Relaxed structures: Fm-3m TaN(100) on Fm-3m NbN(100)

5 cells of TaN(100) on 5 of NbN(100), with [03-1] along [01-3]; the film is strained by +0.4% and +0.4% in the plane and +0.1% along its normal. The learned potential PET-MAD placed the film on the substrate, for up to three pairs of terminations. DFT then relaxed up to 6 Å on each side of the interface, with the rest of the substrate held and the rest of the film rigid, and the same atoms of each slab alone.

The interface (60 N, 30 Nb and 30 Ta atoms), relaxed in r2SCAN+rVV10:
120
Lattice="3.1143 6.2286 0 -6.2286 3.1143 0 0 0 38.4" pbc="T T F"
N -6.221 3.116 6.621
N -3.106 3.116 6.621
N 0.008 3.116 6.621
N -3.106 6.23 6.621
N 0.008 6.23 6.621
Nb -1.551 1.558 6.896
Nb -4.666 4.672 6.896
Nb -1.551 4.672 6.896
Nb 1.563 4.672 6.896
Nb -1.551 7.786 6.896
Nb 0.001 0.001 8.819
Nb -3.113 3.116 8.819
Nb 0.001 3.116 8.819
Nb -3.114 6.23 8.819
Nb 0.001 6.23 8.819
N -1.556 1.559 9.007
N -4.67 4.673 9.007
N -1.556 4.673 9.007
N 1.558 4.673 9.007
N -1.556 7.788 9.007
N 0 0 11.172
Nb -1.557 1.557 11.172
N -3.114 3.114 11.172
N 0 3.114 11.172
Nb -4.671 4.671 11.172
Nb -1.557 4.671 11.172
Nb 1.557 4.671 11.172
N -3.114 6.229 11.172
N 0 6.229 11.172
Nb -1.557 7.786 11.172
Nb -3.3 3.072 13.32
Nb -6.01 3.166 13.316
Nb -0.025 3.324 13.321
N -1.76 4.69 13.313
Nb -3.293 6.272 13.331
N -1.577 7.615 13.332
N -1.568 1.583 13.383
N 1.667 4.833 13.351
Nb -0.011 6.086 13.382
N -4.727 4.798 13.492
N -3.05 3.17 15.445
N 0.002 3.04 15.474
Nb 1.435 4.645 15.533
Nb -1.449 4.699 15.492
N 3.003 6.213 15.484
Nb -1.58 7.931 15.517
N -3.143 6.255 15.606
Nb -1.541 1.553 15.734
N -0.011 6.315 15.676
Nb -4.691 4.654 15.788
Nb -3.175 3.155 17.623
N 1.509 4.715 17.617
N -1.619 4.757 17.605
N -1.543 7.776 17.622
Nb -6.143 3.157 17.703
Nb -0.119 3.185 17.709
N -1.608 1.559 18.072
N -4.687 4.741 18.116
Nb -3.092 6.376 18.139
Nb -0.095 6.157 18.182
Ta -2.169 2.041 20.046
Ta -4.106 4.35 20.105
N -3.848 6.538 20.249
N 0.655 6.043 20.331
Ta 0.161 3.854 20.595
Ta -1.594 6.298 20.582
Ta -3.377 8.635 20.576
N -0.035 1.605 20.688
N -4.28 2.253 20.68
N -2.027 4.117 20.665
Ta -3.683 6.667 22.508
Ta 0.647 5.95 22.572
Ta -0.072 1.8 22.724
N -2.258 1.904 22.729
Ta -1.752 4.004 22.729
N -4.073 4.456 22.742
N 2.756 5.824 22.836
N -1.531 6.23 22.829
Ta -1.398 8.425 22.757
N 0.452 3.865 22.877
N -3.863 6.624 24.748
N 0.027 1.46 24.85
N -4.204 2.389 24.877
N -1.951 4.296 24.859
N 0.606 6.011 24.869
Ta -2.055 2.038 25.026
Ta 0.171 3.712 25.034
Ta -4.066 4.567 25.03
Ta -1.631 6.463 25.023
Ta -3.323 8.646 25.01
Ta -0.019 1.597 27.046
Ta -4.379 2.22 27.046
Ta -1.887 4.088 27.046
Ta 0.604 5.957 27.046
Ta -3.756 6.58 27.046
N -2.208 1.905 27.242
N 0.283 3.773 27.242
N -4.077 4.396 27.242
N 2.774 5.642 27.242
N -1.586 6.265 27.242
N 0.047 1.637 29.249
N -4.313 2.26 29.249
N -1.821 4.128 29.249
N 0.67 5.997 29.249
N -3.69 6.62 29.249
Ta -2.131 1.946 29.497
Ta 0.36 3.815 29.497
Ta -4 4.438 29.497
Ta -1.508 6.306 29.497
Ta -3.377 8.798 29.497
Ta -0.013 1.597 31.419
Ta -4.373 2.22 31.419
Ta -1.881 4.088 31.419
Ta 0.61 5.957 31.419
Ta -3.75 6.58 31.419
N -2.191 1.911 31.776
N 0.3 3.78 31.776
N -4.06 4.402 31.776
N 2.792 5.648 31.776
N -1.568 6.271 31.776

The strained slab of Fm-3m TaN(100) alone (30 N and 30 Ta atoms), relaxed in r2SCAN+rVV10:
60
Lattice="3.1143 6.2286 0 -6.2286 3.1143 0 0 0 25.6" pbc="T T F"
N 0.156 1.572 6.98
N -4.205 2.197 6.98
N -1.716 4.066 6.98
N 0.776 5.933 6.973
N -3.584 6.554 6.981
Ta -2.026 1.882 7.383
Ta 0.464 3.757 7.383
Ta -3.894 4.375 7.383
Ta -1.401 6.246 7.383
Ta -3.275 8.737 7.384
Ta 0.125 1.567 9.315
Ta -4.239 2.185 9.316
Ta -1.744 4.054 9.316
Ta 0.75 5.924 9.315
Ta -3.612 6.548 9.316
N -2.048 1.875 9.573
N 0.442 3.741 9.573
N -3.917 4.365 9.57
N -1.425 6.234 9.572
N -3.293 8.725 9.574
N 0.222 1.563 11.514
N -4.139 2.185 11.515
N -1.646 4.053 11.516
N 0.844 5.922 11.513
N -3.515 6.546 11.516
Ta -1.941 1.875 11.85
Ta -3.811 4.368 11.848
Ta 0.549 3.746 11.85
Ta -1.32 6.236 11.85
Ta -3.187 8.73 11.85
Ta -0.128 1.574 13.825
Ta -1.997 4.066 13.825
Ta 0.494 5.934 13.825
Ta -3.865 6.557 13.825
Ta -1.374 8.425 13.825
N -2.318 1.882 14.022
N 0.173 3.75 14.022
N -4.187 4.373 14.022
N 2.665 5.619 14.022
N -1.695 6.242 14.022
N -0.063 1.614 16.029
N -4.423 2.237 16.029
N -1.931 4.106 16.029
N 0.56 5.974 16.029
N -3.8 6.597 16.029
Ta -2.241 1.924 16.276
Ta 0.25 3.792 16.276
Ta -4.11 4.415 16.276
Ta 2.742 5.661 16.276
Ta -1.618 6.284 16.276
Ta -0.123 1.574 18.199
Ta -1.991 4.066 18.199
Ta 0.5 5.934 18.199
Ta -3.86 6.557 18.199
Ta -1.368 8.426 18.199
N -2.301 1.888 18.556
N 0.19 3.757 18.556
N -4.169 4.38 18.556
N 2.682 5.625 18.556
N -1.678 6.248 18.556
